Relaxed structures from a DFT study of the Σ13 (111) twist grain boundary in fcc Ir

They can include metastable forms and reference structures, such as a clean host or a free molecule. Learned potentials proposed many of the starting structures, and made any amorphous part.

One form of the boundary (Ir169), relaxed in r2SCAN:
169
Lattice="9.8028 0 0.001 4.9014 8.4895 -0.0034 3.3697 -3.2493 29.1237" pbc="T T T"
Ir 3.209 1.615 0.008
Ir 10.372 2.289 0.009
Ir 7.736 2.926 -0.002
Ir 5.09 3.589 0.002
Ir 2.451 4.245 0
Ir 9.617 4.887 -0.004
Ir 6.971 5.55 0
Ir 8.862 7.508 0.003
Ir 6.223 8.151 0.004
Ir 6.975 -0.11 2.221
Ir 4.339 0.542 2.228
Ir 1.697 1.197 2.224
Ir 8.864 1.843 2.219
Ir 6.222 2.494 2.213
Ir 3.575 3.157 2.223
Ir 10.746 3.812 2.228
Ir 8.113 4.468 2.21
Ir 5.456 5.119 2.211
Ir 12.628 5.772 2.221
Ir 9.995 6.424 2.222
Ir 7.356 7.08 2.222
Ir 14.513 7.725 2.223
Ir 2.839 0.119 4.45
Ir 9.995 0.747 4.448
Ir 7.358 1.41 4.442
Ir 4.716 2.071 4.432
Ir 9.234 3.376 4.429
Ir 6.598 4.027 4.392
Ir 3.952 4.678 4.443
Ir 8.484 5.992 4.442
Ir 5.844 6.637 4.43
Ir 11.86 2.725 4.45
Ir 11.138 5.341 4.461
Ir 12.994 7.302 4.461
Ir 10.367 7.929 4.462
Ir 1.34 -0.357 6.627
Ir 5.842 0.989 6.583
Ir 3.222 1.665 6.624
Ir 10.334 2.284 6.622
Ir 7.708 2.958 6.615
Ir 5.115 3.601 6.615
Ir 9.607 4.891 6.582
Ir 6.969 5.523 6.614
Ir 14.147 6.202 6.583
Ir 8.51 0.347 6.718
Ir 12.258 4.213 6.716
Ir 8.83 7.522 6.712
Ir 11.499 6.858 6.775
Ir 6.589 4.029 8.898
Ir 10.32 0.112 9.042
Ir 3.211 0.73 9.043
Ir 8.497 2.049 8.961
Ir 11.131 2.753 9.044
Ir 3.92 3.363 8.955
Ir 7.346 6.673 8.957
Ir 7.699 -0.561 9.058
Ir 5.832 1.408 9.089
Ir 9.235 4.683 9.089
Ir 11.861 5.36 9.056
Ir 14.5 5.994 9.089
Ir 10.008 7.285 9.057
Ir 9.224 -0.978 11.239
Ir 2.048 -0.329 11.22
Ir 4.704 0.324 11.239
Ir 7.347 0.988 11.23
Ir 9.986 1.649 11.221
Ir 12.632 2.275 11.22
Ir 5.457 2.955 11.214
Ir 8.083 3.585 11.214
Ir 10.737 4.249 11.24
Ir 13.377 4.89 11.229
Ir 6.225 5.544 11.213
Ir 8.841 6.207 11.229
Ir 11.49 6.858 11.28
Ir 10.735 -1.414 13.444
Ir 3.566 -0.761 13.448
Ir 8.853 0.55 13.447
Ir 11.489 1.198 13.446
Ir 4.325 1.851 13.444
Ir 9.604 3.158 13.444
Ir 12.246 3.805 13.447
Ir 6.214 -0.097 13.458
Ir 6.967 2.508 13.454
Ir 5.081 4.46 13.453
Ir 7.715 5.117 13.454
Ir 10.348 5.768 13.458
Ir 13.005 6.415 13.457
Ir 5.072 -1.188 15.664
Ir 7.729 -0.541 15.664
Ir 10.362 0.109 15.668
Ir 12.996 0.767 15.668
Ir 5.831 1.421 15.675
Ir 8.473 2.069 15.678
Ir 11.11 2.719 15.668
Ir 13.752 3.375 15.678
Ir 6.588 4.028 15.676
Ir 9.224 4.676 15.674
Ir 11.863 5.324 15.664
Ir 14.511 5.987 15.674
Ir 7.342 6.641 15.678
Ir 6.587 -1.631 17.841
Ir 9.236 -0.981 17.893
Ir 11.852 -0.318 17.909
Ir 4.7 0.337 17.893
Ir 7.34 0.978 17.882
Ir 9.994 1.642 17.908
Ir 12.62 2.271 17.908
Ir 5.445 2.951 17.902
Ir 8.091 3.577 17.901
Ir 10.73 4.239 17.892
Ir 13.373 4.902 17.882
Ir 16.029 5.556 17.901
Ir 8.853 6.205 17.883
Ir 3.577 -0.767 20.033
Ir 8.842 0.543 20.033
Ir 12.245 3.819 20.033
Ir 8.069 -2.058 20.065
Ir 6.216 -0.134 20.065
Ir 6.946 2.474 20.078
Ir 14.866 4.496 20.079
Ir 7.757 5.114 20.08
Ir 10.379 5.788 20.064
Ir 10.731 -1.446 20.165
Ir 11.488 1.198 20.224
Ir 14.157 1.864 20.167
Ir 9.58 3.178 20.161
Ir 6.578 -1.632 22.347
Ir 9.247 -2.296 22.409
Ir 5.819 1.014 22.406
Ir 9.567 4.879 22.404
Ir 3.93 -0.975 22.539
Ir 11.108 -0.297 22.508
Ir 8.47 0.335 22.54
Ir 12.962 1.626 22.507
Ir 10.369 2.269 22.507
Ir 7.743 2.943 22.5
Ir 14.855 3.561 22.498
Ir 12.235 4.237 22.539
Ir 16.737 5.584 22.495
Ir 7.71 -2.702 24.66
Ir 5.083 -2.076 24.66
Ir 12.233 -1.41 24.692
Ir 9.593 -0.766 24.68
Ir 6.939 -0.115 24.661
Ir 14.125 0.549 24.679
Ir 11.479 1.199 24.73
Ir 8.843 1.851 24.693
Ir 6.217 2.502 24.672
Ir 13.361 3.155 24.69
Ir 10.719 3.817 24.679
Ir 8.082 4.479 24.674
Ir 15.238 5.107 24.672
Ir 3.564 -2.498 26.898
Ir 10.721 -1.854 26.9
Ir 8.082 -1.197 26.9
Ir 5.449 -0.545 26.901
Ir 12.621 0.108 26.911
Ir 9.964 0.758 26.912
Ir 7.331 1.414 26.894
Ir 14.502 2.07 26.899
Ir 11.855 2.733 26.909
Ir 9.213 3.384 26.903
Ir 16.381 4.029 26.898
Ir 13.738 4.684 26.893
Ir 11.102 5.337 26.901
Ir 11.854 -2.925 29.118
Ir 9.215 -2.282 29.119
Ir 7.705 2.938 29.113
Ir 14.868 3.612 29.114

One form of the boundary (Ir156), relaxed in r2SCAN:
156
Lattice="9.8028 0 -0.0063 4.9014 8.4895 0.0032 -1.8864 -5.4339 26.8996" pbc="T T T"
Ir 2.82 0.108 1.113
Ir 9.989 0.762 1.111
Ir 7.358 1.425 1.097
Ir 4.704 2.072 1.105
Ir 2.076 2.725 1.114
Ir 9.244 3.373 1.107
Ir 6.598 4.035 1.11
Ir 3.955 4.679 1.121
Ir 11.122 5.331 1.116
Ir 8.488 5.983 1.118
Ir 5.844 6.639 1.114
Ir 13.01 7.284 1.11
Ir 10.369 7.938 1.103
Ir 1.301 -0.323 3.338
Ir 8.479 0.327 3.317
Ir 5.844 0.982 3.282
Ir 3.198 1.63 3.335
Ir 10.383 2.291 3.348
Ir 7.732 2.946 3.329
Ir 5.09 3.59 3.322
Ir 9.614 4.88 3.349
Ir 6.985 5.563 3.34
Ir 4.34 6.188 3.34
Ir 11.505 6.852 3.335
Ir 8.863 7.513 3.319
Ir 12.24 4.255 3.355
Ir 9.578 -0.764 5.51
Ir 6.954 -0.088 5.504
Ir 4.36 0.552 5.505
Ir 8.853 1.843 5.471
Ir 6.217 2.476 5.504
Ir 3.592 3.154 5.475
Ir 5.49 5.084 5.522
Ir 9.988 6.43 5.472
Ir 7.369 7.106 5.514
Ir 1.699 1.166 5.606
Ir 8.078 4.471 5.597
Ir 12.656 5.789 5.608
Ir 10.745 3.811 5.663
Ir 3.168 0.328 7.849
Ir 5.836 0.993 7.786
Ir 6.593 3.639 7.841
Ir 7.745 -0.986 7.852
Ir 0.577 -0.281 7.936
Ir 11.11 2.325 7.946
Ir 9.255 4.25 7.944
Ir 11.846 4.892 7.948
Ir 4.665 5.568 7.934
Ir 7.359 6.188 7.939
Ir 8.484 1.649 7.976
Ir 3.943 2.961 7.98
Ir 9.981 6.861 7.982
Ir 9.231 -1.385 10.114
Ir 2.076 -0.76 10.115
Ir 4.703 -0.077 10.099
Ir 7.329 0.548 10.098
Ir 9.982 1.214 10.129
Ir 2.822 1.86 10.12
Ir 5.474 2.51 10.099
Ir 8.091 3.173 10.115
Ir 3.57 4.477 10.134
Ir 6.197 5.125 10.112
Ir 8.855 5.778 10.132
Ir 11.494 6.439 10.126
Ir 10.737 3.822 10.171
Ir 8.097 -2.481 12.347
Ir 0.931 -1.835 12.338
Ir 3.575 -1.183 12.333
Ir 6.21 -0.525 12.338
Ir 8.848 0.125 12.332
Ir 1.692 0.771 12.339
Ir 4.33 1.429 12.335
Ir 6.965 2.08 12.334
Ir 5.084 4.036 12.335
Ir 7.714 4.694 12.338
Ir 9.593 2.729 12.35
Ir 12.256 3.384 12.355
Ir 10.359 5.352 12.355
Ir 2.441 -2.276 14.548
Ir 0.545 -0.308 14.548
Ir -0.197 -2.933 14.553
Ir 5.087 -1.618 14.565
Ir 7.716 -0.961 14.568
Ir 3.207 0.347 14.552
Ir 5.836 0.996 14.568
Ir 8.47 1.647 14.568
Ir 11.108 2.305 14.563
Ir 3.953 2.951 14.571
Ir 6.591 3.601 14.565
Ir 9.226 4.259 14.569
Ir 11.869 4.911 14.564
Ir 2.063 -0.746 16.732
Ir 1.307 -3.363 16.777
Ir 3.946 -2.702 16.77
Ir 6.603 -2.049 16.79
Ir 9.23 -1.402 16.768
Ir 4.71 -0.098 16.787
Ir 7.327 0.565 16.804
Ir 9.979 1.215 16.782
Ir 2.819 1.862 16.773
Ir 5.472 2.527 16.804
Ir 8.098 3.153 16.803
Ir 10.725 3.836 16.788
Ir 3.57 4.461 16.789
Ir 2.82 -3.785 18.921
Ir 8.858 0.115 18.922
Ir 4.317 1.427 18.926
Ir 5.442 -3.112 18.963
Ir 8.136 -2.492 18.968
Ir 0.955 -1.816 18.955
Ir 3.546 -1.174 18.959
Ir 1.69 0.751 18.957
Ir 12.224 3.357 18.966
Ir 6.208 -0.563 19.061
Ir 6.965 2.083 19.116
Ir 9.633 2.748 19.054
Ir 5.055 4.062 19.051
Ir 2.056 -0.735 21.24
Ir 0.145 -2.714 21.295
Ir 4.723 -1.396 21.306
Ir 11.102 1.91 21.296
Ir 5.432 -4.03 21.388
Ir 2.813 -3.354 21.43
Ir 7.311 -2.008 21.381
Ir 9.209 -0.078 21.427
Ir 6.584 0.599 21.399
Ir 3.948 1.233 21.432
Ir 8.441 2.523 21.398
Ir 5.847 3.164 21.398
Ir 3.223 3.84 21.393
Ir 0.561 -1.179 23.547
Ir 3.938 -4.437 23.584
Ir 1.296 -3.776 23.568
Ir 8.46 -3.113 23.562
Ir 5.816 -2.488 23.563
Ir 3.187 -1.804 23.553
Ir 7.71 -0.514 23.58
Ir 5.069 0.13 23.574
Ir 2.417 0.784 23.555
Ir 9.602 1.445 23.567
Ir 6.956 2.093 23.621
Ir 4.322 2.748 23.586
Ir 11.5 3.399 23.564
Ir 2.431 -4.862 25.8
Ir -0.209 -4.208 25.793
Ir 6.957 -3.564 25.788
Ir 4.313 -2.908 25.784
Ir 1.679 -2.255 25.786
Ir 8.845 -1.604 25.782
Ir 6.203 -0.959 25.792
Ir 3.557 -0.297 25.795
Ir 10.725 0.351 25.789
Ir 8.097 1.004 25.798
Ir 5.443 1.651 25.806
Ir 2.812 2.314 25.791
Ir 9.981 2.968 25.79
